Relaxed crystal structures

KHSeO3 (P-1), relaxed in r2SCAN+rVV10:
{"group": "P-1", "cell": {"a": 4.914, "b": 5.675, "c": 6.602, "alpha": 109.82, "beta": 106.93, "gamma": 91.19}, "sites": [["K", "2i", 0.1446, 0.3616, 0.2769], ["H", "2i", 0.2366, 0.8974, 0.4505], ["Se", "2i", 0.4441, 0.1762, 0.8297], ["O", "2i", 0.2168, 0.8461, 0.1768], ["O", "2i", 0.263, 0.8846, 0.6025], ["O", "2i", 0.3422, 0.3972, 0.7214]]}

KHCO3 (P-1), relaxed in r2SCAN+rVV10:
{"group": "P-1", "cell": {"a": 8.065, "b": 5.573, "c": 3.629, "alpha": 90.8, "beta": 101.82, "gamma": 66.23}, "sites": [["K", "2i", 0.3316, 0.8454, 0.2951], ["C", "2i", 0.2362, 0.3881, 0.8621], ["O", "2i", 0.3846, 0.3218, 0.1052], ["O", "2i", 0.1602, 0.2355, 0.7342], ["O", "2i", 0.1525, 0.6433, 0.728], ["H", "2i", 0.0305, 0.6768, 0.545]]}

KHSO4 (P1), relaxed in r2SCAN+rVV10:
{"group": "P1", "cell": {"a": 4.326, "b": 5.027, "c": 5.239, "alpha": 73.34, "beta": 65, "gamma": 62.81}, "sites": [["K", "1a", 0.5, 0.5, 0.5], ["S", "1a", 0.089, -0.0102, -0.0184], ["O", "1a", 0.1722, 0.2367, 0.0434], ["O", "1a", 0.7426, -0.0105, 0.212], ["O", "1a", 0.0428, 0.0968, 0.7061], ["O", "1a", 0.4014, 0.7071, -0.0109], ["H", "1a", 0.3908, 0.1399, 0.1108]]}

KH2PO4 (P1), relaxed in r2SCAN+rVV10:
{"group": "P1", "cell": {"a": 4.521, "b": 4.494, "c": 5.105, "alpha": 80.1, "beta": 90.86, "gamma": 89.19}, "sites": [["K", "1a", 0.312, 0.438, 0.5], ["P", "1a", -0.0998, -0.0556, 0.0056], ["O", "1a", 0.1571, 0.0548, 0.1757], ["O", "1a", 0.6538, 0.8198, 0.1872], ["O", "1a", 0.7858, 0.2386, 0.8143], ["O", "1a", 0.0256, 0.7227, 0.8433], ["H", "1a", 0.3678, 0.9632, 0.1567], ["H", "1a", 0.8761, 0.4423, 0.8472]]}

KHSO4·H2O (P1), relaxed in r2SCAN+rVV10:
{"group": "P1", "cell": {"a": 5.38, "b": 5.79, "c": 4.824, "alpha": 91.1, "beta": 76.03, "gamma": 119.67}, "sites": [["K", "1a", 0.327, 0.653, 0.46], ["S", "1a", 0.1889, 0.0796, 0.0307], ["O", "1a", 1.2499, 1.1046, 0.3381], ["O", "1a", 0.2535, 0.3447, 0.9258], ["O", "1a", 0.3784, 0.9899, 0.8582], ["O", "1a", 0.8718, 0.882, 1.0929], ["O", "1a", 0.8065, 0.4141, 0.2569], ["H", "1a", 0.8389, 0.5838, 0.172], ["H", "1a", 0.9283, 0.3632, 0.1138], ["H", "1a", 0.4751, 0.2198, 0.3121]]}

KHSO4 (P1), relaxed in r2SCAN+rVV10:
{"group": "P1", "cell": {"a": 4.327, "b": 5.199, "c": 4.914, "alpha": 74.65, "beta": 114.42, "gamma": 114.02}, "sites": [["K", "1a", 0.48, 0.5, 0.47], ["S", "1a", 0.04, -0.0187, -0.0403], ["O", "1a", 0.4319, 0.0431, 0.2064], ["O", "1a", 0.8251, 0.7057, 0.0664], ["O", "1a", 0.9237, 0.2116, 0.9595], ["O", "1a", 0.077, 0.989, 0.677], ["H", "1a", 0.6211, 0.1105, 0.1097]]}

KH4BO4 (I-4), relaxed in r2SCAN+rVV10:
{"group": "I-4", "cell": {"a": 5.423, "c": 6.758}, "sites": [["K", "2b", 0, 0, 0.5], ["B", "2a", 0, 0, 0], ["O", "8g", 0.2168, 0.0663, 0.1208], ["H", "8g", 0.2836, 0.9167, 0.1784]]}

KClO4·H2O (P1), relaxed in r2SCAN+rVV10:
{"group": "P1", "cell": {"a": 4.6, "b": 5.538, "c": 5.111, "alpha": 87.67, "beta": 90.91, "gamma": 121.95}, "sites": [["K", "1a", 0.327, 0.653, 0.46], ["Cl", "1a", -0.0618, 1.0213, 0.9495], ["O", "1a", -0.0496, 0.8436, 0.1583], ["O", "1a", 0.2036, 0.3176, 0.9864], ["O", "1a", -0.0064, 0.9369, 0.6979], ["O", "1a", 0.6043, 0.9874, 0.9478], ["O", "1a", 0.6372, 0.2915, 0.441], ["H", "1a", 0.4397, 0.1816, 0.5553], ["H", "1a", 0.5466, 0.2685, 0.2656]]}

KHSO4·H2O (P1), relaxed in r2SCAN+rVV10:
{"group": "P1", "cell": {"a": 4.622, "b": 5.639, "c": 5.298, "alpha": 95.72, "beta": 81.54, "gamma": 122.3}, "sites": [["K", "1a", 0.389, 0.632, 0.52], ["S", "1a", -0.0324, 0.0461, -0.0464], ["O", "1a", -0.0263, 0.8461, 0.1402], ["O", "1a", 0.2171, 0.3347, 0.0202], ["O", "1a", 0.0441, 0.9628, 0.6945], ["O", "1a", 0.6112, 0.9761, 0.0061], ["O", "1a", 0.7031, 0.3158, 0.4748], ["H", "1a", 0.4793, 0.1891, 0.5673], ["H", "1a", 0.6769, 0.2561, 0.2974], ["H", "1a", 0.1986, 0.8619, 0.1013]]}

KHSO4·H2O (P1), relaxed in r2SCAN+rVV10:
{"group": "P1", "cell": {"a": 4.343, "b": 6.545, "c": 5.45, "alpha": 94.69, "beta": 71.77, "gamma": 122.66}, "sites": [["K", "1a", 0.389, 0.632, 0.52], ["S", "1a", -0.0755, 0, -0.0908], ["O", "1a", 0.0704, 0.9861, 0.1322], ["O", "1a", 0.0165, 0.2474, -0.1186], ["O", "1a", 0.1102, 0.9308, 0.6765], ["O", "1a", 0.503, 0.8208, 0.006], ["O", "1a", 0.7468, 0.3837, 0.3694], ["H", "1a", 0.5316, 0.2243, 0.4582], ["H", "1a", 0.8426, 0.3532, 0.1929], ["H", "1a", 0.2493, 0.9233, 0.0745]]}
